Orthorhombic In2BrCl from first principles

In2BrCl was built from TlAt (Fm-3m; itself a constructed crystal) by replacing Tl by In, then replacing At by Br, then making a 2 + 2 superlattice of Br and Cl (110) planes.

Method
The geometry is from PBEsol (our DFT code, 420 eV cutoff) under symmetry constraints. Single-point runs followed with G0W0@r2SCAN (VASP). Values from the machine-learned potential PET-OMat-S follow a separate relaxation.

Computing times, on virtual CPUs of a shared AMD EPYC server
Method | k-points | One run
PBEsol (our DFT code) | 5×4×3 | 22 s on 1 CPU
r2SCAN (VASP) | 5×4×3 | not given
HSE06 (VASP) | 3×2×2 | not given
G0W0@r2SCAN (VASP) | 3×2×2 | not given
evGW0@r2SCAN (VASP) | 3×2×1 | not given
PET-OMat-S | n/a | under 1 s on 1 CPU
One run is the wall time to compute the 8-atom cell from scratch, at fixed geometry with those k-points, plus any analysis of its bands, orbitals and charges, which differs between methods.

A machine-learned potential finds that this structure, once disturbed, distorts and gains at least 21 meV per atom. The G0W0@r2SCAN k-mesh misses a band edge, which was reached by a step of 0.65 eV along the PBEsol bands. The formation energy's elemental references include the Br2 molecule.

Structure
The crystal is orthorhombic (Pmmn). Its primitive cell in fractional coordinates:
a, b, c = 4.51, 6.415, 9.015 Å; α, β, γ = 90°, 90°, 90°
In 0 0 0.0074
In 0 0 0.4878
In 0.5 0.5 0.2426
In 0.5 0.5 0.7622
Cl 0 0.5 0.0064
Cl 0.5 0 0.2436
Br 0 0.5 0.5049
Br 0.5 0 0.7451

Properties
Method | Band gap (eV) | Formation energy (eV/atom) | Volume per atom (Å³)
PBEsol | 0.93 | −0.715 | 32.60
G0W0@r2SCAN | 2.10 | n/a | n/a
PET-OMat-S | n/a | −0.868 | 35.71

In PBEsol the gap is nearly direct in this ordered cell; the valence edge is mainly In s, Br p and Cl p; the conduction edge is mainly In p. The self-consistent evGW0@r2SCAN in the program VASP gives a band gap of 1.88 eV. The hybrid HISS in our DFT code has no result, as its relaxation didn't settle in 14 steps. The hybrid HSE06 in our DFT code has no result, as its relaxation didn't settle in 14 steps.

Stability
At 0 K, PBEsol finds it unstable, with imaginary vibration at the zone centre (down to 65i cm⁻¹).